Relaxed structures: Pm-3m Na3OCl(110) on I-42d CuGaTe2(110)

2 cells of Na3OCl(110) on 1 of CuGaTe2(110), with [1-1-1] along [1-11]; the film is strained by −4.2% and −4.5% in the plane and +3.0% along its normal. The learned potential PET-MAD placed the film on the substrate, for up to three pairs of terminations. DFT then relaxed up to 6 Å on each side of the interface, with the rest of the substrate held and the rest of the film rigid, and the same atoms of each slab alone.

The interface (12 Cl, 11 Cu, 11 Ga, 36 Na, 12 O and 22 Te atoms), relaxed in r2SCAN+rVV10:
104
Lattice="7.338 0 0 -2.427 6.925 0 0 0 56" pbc="T T F"
Te 2.336 6.11 6.929
Te -0.088 2.702 7.212
Ga 6.858 0.208 7.874
Cu 2.103 3.822 7.903
Cu 1.431 6.836 9.224
Te 3.663 2.519 9.375
Ga 6.097 3.525 9.41
Te -1.1 6.148 9.468
Cu 0 0.014 11.518
Ga 2.457 3.441 11.523
Te 2.49 6.083 11.459
Te -0.034 2.576 11.573
Ga 3.669 0 13.646
Cu -1.214 3.462 13.646
Te -1.235 6.019 13.597
Te 3.704 2.637 13.695
Te 0.035 2.637 15.72
Ga 0 0 15.769
Cu 2.455 3.462 15.769
Te 2.434 6.019 15.817
Te 3.648 2.557 17.842
Cu 3.669 0 17.891
Ga -1.214 3.462 17.891
Te -1.178 6.099 17.94
Cu 0 0 20.013
Ga 2.455 3.462 20.013
Te 2.491 6.099 19.965
Te -0.021 2.557 20.062
Ga 3.669 0 22.136
Cu -1.214 3.462 22.136
Te -1.235 6.019 22.087
Te 3.704 2.637 22.185
Ga 7.336 0.003 24.244
Te 0.049 2.638 24.179
Cu 2.482 3.442 24.299
Te 2.442 6.008 24.284
Cu 3.716 0.005 26.334
Ga 6.092 3.462 26.294
Te 3.632 2.557 26.419
Te -1.152 6.102 26.401
Cu 6.955 0.151 28.014
Te -0.013 2.63 28.458
Te 2.293 6.066 28.514
Ga 2.588 3.463 28.722
Na 5.012 1.643 30.332
O 3.167 2.958 30.356
Na -0.095 5.248 30.513
Na 4.099 5.111 30.93
Na 1.543 1.339 30.953
O -1.608 6.344 31.693
Cl -0.504 2.934 32.224
Cl 1.955 6.502 32.269
Na 6.905 0.32 33.338
Na 1.902 3.893 33.441
Na -0.553 5.608 33.502
Na 4.474 2.075 33.604
Cl 2.075 1.324 35.024
Cl 4.374 4.567 35.017
O 5.725 1.173 35.129
Na -0.399 2.912 35.073
O 0.759 4.691 35.118
Na 2.034 6.392 35.078
Na 6.907 0.333 36.729
Na 4.466 2.064 36.729
Na 2.025 3.795 36.729
Na -0.416 5.527 36.729
Na 2.018 1.198 38.343
Cl -0.424 2.93 38.343
O 3.245 2.93 38.343
Na 4.473 4.661 38.343
O -1.637 6.392 38.343
Cl 2.032 6.392 38.343
Na 6.907 0.333 39.957
Na 4.466 2.064 39.957
Na 2.025 3.795 39.957
Na -0.416 5.527 39.957
Cl 2.018 1.198 41.572
O 5.687 1.198 41.572
Na -0.424 2.93 41.572
O 0.804 4.661 41.572
Cl 4.473 4.661 41.572
Na 2.032 6.392 41.572
Na 6.907 0.333 43.186
Na 4.466 2.064 43.186
Na 2.025 3.795 43.186
Na -0.416 5.527 43.186
Na 2.044 1.186 44.822
Cl -0.45 2.949 44.762
O 3.241 2.939 44.807
Na 4.5 4.648 44.822
O -1.641 6.401 44.807
Cl 2.006 6.412 44.762
Na 6.753 0.44 46.247
Na 1.87 3.902 46.247
Na 4.409 2.114 46.527
Na -0.473 5.577 46.527
Cl 1.999 1.222 47.84
Cl 4.454 4.685 47.84
O 5.737 1.17 48.092
O 0.854 4.632 48.092
Na -0.694 3.131 48.335
Na 1.761 6.593 48.335
Na 7.275 0.083 49.111
Na 2.392 3.545 49.111

The strained slab of Pm-3m Na3OCl(110) alone (12 Cl, 36 Na and 12 O atoms), relaxed in r2SCAN+rVV10:
60
Lattice="7.338 0 0 -2.427 6.925 0 0 0 32" pbc="T T F"
Na 4.865 1.784 6.873
Na -0.017 5.247 6.873
Na 1.746 1.392 7.589
Na 4.202 4.855 7.589
O 3.301 2.892 7.838
O -1.582 6.355 7.838
Cl -0.435 2.941 8.091
Cl 2.021 6.403 8.091
Na 6.859 0.369 9.416
Na 1.977 3.832 9.416
Na 4.305 2.174 9.707
Na -0.578 5.636 9.707
O 5.688 1.196 11.131
Na -0.391 2.904 11.132
O 0.805 4.658 11.131
Na 2.065 6.367 11.132
Cl 2.004 1.206 11.199
Cl 4.46 4.668 11.199
Na 6.914 0.324 12.771
Na 4.473 2.055 12.771
Na 2.032 3.786 12.771
Na -0.409 5.517 12.771
Na 2.025 1.189 14.386
Cl -0.417 2.921 14.386
O 3.252 2.921 14.386
Na 4.48 4.652 14.386
O -1.63 6.383 14.386
Cl 2.039 6.383 14.386
Na 6.914 0.324 16
Na 4.473 2.055 16
Na 2.032 3.786 16
Na -0.409 5.517 16
Cl 2.025 1.189 17.614
O 5.694 1.189 17.614
Na -0.417 2.921 17.614
O 0.811 4.652 17.614
Cl 4.48 4.652 17.614
Na 2.039 6.383 17.614
Na 6.914 0.324 19.228
Na 4.473 2.055 19.228
Na 2.032 3.786 19.228
Na -0.409 5.517 19.228
Cl -0.443 2.94 20.805
O 3.248 2.93 20.849
O -1.634 6.392 20.849
Cl 2.013 6.402 20.805
Na 2.051 1.177 20.865
Na 4.507 4.639 20.865
Na 6.76 0.431 22.289
Na 1.877 3.893 22.289
Na 4.416 2.105 22.57
Na -0.466 5.568 22.57
Cl 2.006 1.213 23.883
Cl 4.461 4.676 23.883
O 5.744 1.161 24.134
O 0.861 4.623 24.134
Na -0.687 3.122 24.378
Na 1.768 6.584 24.378
Na 7.282 0.073 25.154
Na 2.399 3.536 25.154
